Relaxed point defects in CaHf3N4 (P63/mmc)

Each is one defect in a periodic cell, named by the atoms that it adds and removes. Nearby atoms may have rearranged, and its site needn't be the most stable one. Unless it was free, the lattice is the bulk crystal's, which may come from another functional.

One N vacancy (Ca14Hf42N55), relaxed in r2SCAN:
111
Lattice="6.4552 5.5904 0 1.6138 -8.3856 0 4.8414 -13.976 -21.7066" pbc="T T T"
Hf 6.456 -16.793 -21.693
Hf 9.702 -16.762 -21.692
Hf 8.05 -13.963 -21.692
Hf 9.682 -11.181 -21.685
N 8.086 -17.692 -20.398
N 6.456 -14.929 -20.399
N 9.664 -14.898 -20.399
N 8.089 -12.118 -20.385
N 11.29 -12.093 -20.387
N 9.67 -9.331 -20.386
Hf 6.451 -18.583 -19.051
Hf 8.069 -15.838 -19.087
Hf 6.501 -13.064 -19.052
Hf 9.699 -13.044 -19.079
Hf 8.062 -10.26 -19.081
Hf 11.289 -10.236 -19.08
Hf 11.255 -15.869 -19.05
N 6.45 -16.768 -17.903
N 4.841 -13.951 -17.925
N 8.073 -13.97 -17.904
N 11.318 -13.985 -17.922
N 6.436 -11.192 -17.923
N 9.684 -11.18 -17.906
N 8.07 -8.39 -17.902
Ca 6.457 -14.907 -16.285
Ca 9.682 -14.906 -16.284
Ca 4.843 -12.111 -16.296
Ca 8.075 -12.109 -16.282
Ca 11.293 -12.108 -16.282
Ca 6.456 -9.314 -16.285
Ca 9.683 -9.322 -16.281
N 4.843 -13.975 -14.654
N 8.071 -13.975 -14.651
N 6.456 -11.179 -14.653
N 4.842 -8.384 -14.651
N 8.07 -8.385 -14.651
N 9.684 -5.589 -14.653
N 9.684 -11.179 -14.648
Hf 4.842 -15.839 -13.491
Hf 6.454 -13.044 -13.496
Hf 4.842 -10.25 -13.495
Hf 8.069 -10.247 -13.491
Hf 6.455 -7.453 -13.494
Hf 9.684 -7.453 -13.495
Hf 8.068 -4.659 -13.492
N 4.841 -12.112 -12.161
N 8.069 -12.113 -12.163
N 3.228 -9.318 -12.163
N 6.455 -9.317 -12.163
N 9.683 -9.317 -12.164
N 4.842 -6.522 -12.163
N 8.069 -6.523 -12.163
Hf 4.841 -13.977 -10.853
Hf 3.227 -11.181 -10.853
Hf 6.456 -11.181 -10.853
Hf 4.842 -8.386 -10.852
Hf 8.07 -8.386 -10.853
Hf 6.455 -5.59 -10.852
Hf 8.069 -2.795 -10.852
N 4.842 -10.25 -9.544
N 8.068 -10.248 -9.544
N 3.228 -7.454 -9.544
N 6.455 -7.454 -9.544
N 9.684 -7.453 -9.544
N 4.84 -4.659 -9.544
N 8.069 -4.659 -9.544
Hf 4.841 -12.113 -8.214
Hf 3.227 -9.318 -8.215
Hf 6.454 -9.318 -8.213
Hf 4.84 -6.522 -8.216
Hf 8.069 -6.523 -8.216
Hf 6.456 -3.727 -8.217
Hf 8.068 -0.933 -8.216
N 3.226 -11.184 -7.055
N 4.84 -8.386 -7.055
N 8.068 -8.387 -7.054
N 3.227 -5.593 -7.054
N 6.454 -5.592 -7.055
N 4.841 -2.795 -7.055
N 8.068 -2.796 -7.052
Ca 3.223 -7.454 -5.422
Ca 6.452 -7.454 -5.422
Ca 1.614 -4.664 -5.422
Ca 4.843 -4.659 -5.423
Ca 8.068 -4.662 -5.424
Ca 3.226 -1.865 -5.417
Ca 6.457 -1.862 -5.423
N 4.841 -8.39 -3.803
N 3.236 -5.59 -3.797
N 6.454 -5.591 -3.793
N 1.615 -2.794 -3.802
N 4.84 -2.795 -3.803
N 8.065 -2.806 -3.793
N 6.448 0.007 -3.794
Hf 1.615 -6.521 -2.586
Hf 4.83 -6.53 -2.636
Hf 3.212 -3.743 -2.635
Hf 6.453 -3.715 -2.639
Hf 1.609 -0.912 -2.637
Hf 4.86 -0.938 -2.635
Hf 6.466 1.858 -2.638
N 3.259 -7.472 -1.335
N 1.613 -4.624 -1.334
N 4.846 -4.65 -1.306
N 3.228 -1.863 -1.296
N 6.425 -1.882 -1.335
N 4.836 0.929 -1.305
N 6.459 3.72 -1.305
Hf 3.226 -5.595 -0.017
Hf 8.067 -2.79 -0.014
Hf 6.463 -0.002 -0.013
